Relaxed structures: Im-3m Mo(110) on I-4 Ni3P(110)

8 cells of Mo(110) on 2 of Ni3P(110), with [1-10] along [001]; the film is strained by −0.7% and −3.1% in the plane and +1.4% along its normal. The learned potential PET-MAD placed the film on the substrate, for up to three pairs of terminations. DFT then relaxed up to 6 Å on each side of the interface, with the rest of the substrate held and the rest of the film rigid, and the same atoms of each slab alone.

The strained slab of Im-3m Mo(110) alone (Mo48), relaxed in r2SCAN+rVV10:
48
Lattice="4.317 0 0 0 12.5079 0 0 0 25.6" pbc="T T F"
Mo 0.092 0.946 7.221
Mo 2.25 2.509 7.221
Mo 0.092 4.073 7.221
Mo 2.25 5.636 7.221
Mo 0.092 7.2 7.221
Mo 2.25 8.763 7.221
Mo 0.092 10.327 7.221
Mo 2.25 11.89 7.221
Mo 2.25 0.947 9.401
Mo 0.092 2.51 9.401
Mo 2.25 4.074 9.401
Mo 0.092 5.637 9.401
Mo 2.25 7.201 9.401
Mo 0.092 8.764 9.401
Mo 2.25 10.328 9.401
Mo 0.092 11.891 9.401
Mo 0.092 0.947 11.664
Mo 2.251 2.51 11.664
Mo 0.092 4.073 11.664
Mo 2.251 5.637 11.664
Mo 0.092 7.2 11.664
Mo 2.251 8.764 11.664
Mo 0.092 10.327 11.664
Mo 2.251 11.891 11.664
Mo 2.251 0.947 13.922
Mo 0.092 2.51 13.922
Mo 2.251 4.074 13.922
Mo 0.092 5.638 13.922
Mo 2.251 7.201 13.922
Mo 0.092 8.764 13.922
Mo 2.251 10.328 13.922
Mo 0.092 11.891 13.922
Mo 0.093 0.944 16.175
Mo 2.251 2.507 16.175
Mo 0.093 4.071 16.175
Mo 2.251 5.634 16.175
Mo 0.093 7.198 16.175
Mo 2.251 8.761 16.175
Mo 0.093 10.325 16.175
Mo 2.251 11.888 16.175
Mo 2.25 0.945 18.36
Mo 0.091 2.509 18.36
Mo 2.25 4.072 18.36
Mo 0.091 5.636 18.36
Mo 2.25 7.199 18.36
Mo 0.091 8.763 18.36
Mo 2.25 10.326 18.36
Mo 0.091 11.89 18.36
